Relaxed point defects in PdHg (P4/mmm)

Each is one defect in a periodic cell, named by the atoms that it adds and removes. Nearby atoms may have rearranged, and its site needn't be the most stable one. Unless it was free, the lattice is the bulk crystal's, which may come from another functional.

One interstitial H atom (HHg4Pd4), relaxed in r2SCAN with the lattice free:
9
Lattice="3.0994 3.0991 4.0605 -2.8819 2.882 -4.0606 -2.8817 2.882 4.0607" pbc="T T T"
Pd -0.059 3.135 -0.018
H -1.653 4.112 -0.018
Pd -2.631 5.707 -0.018
Hg -1.331 4.435 2.266
Pd -2.862 2.903 4.043
Pd 0.176 5.942 4.043
Hg -1.331 4.435 5.819
Hg 1.65 4.534 6.073
Hg -1.232 7.416 6.073
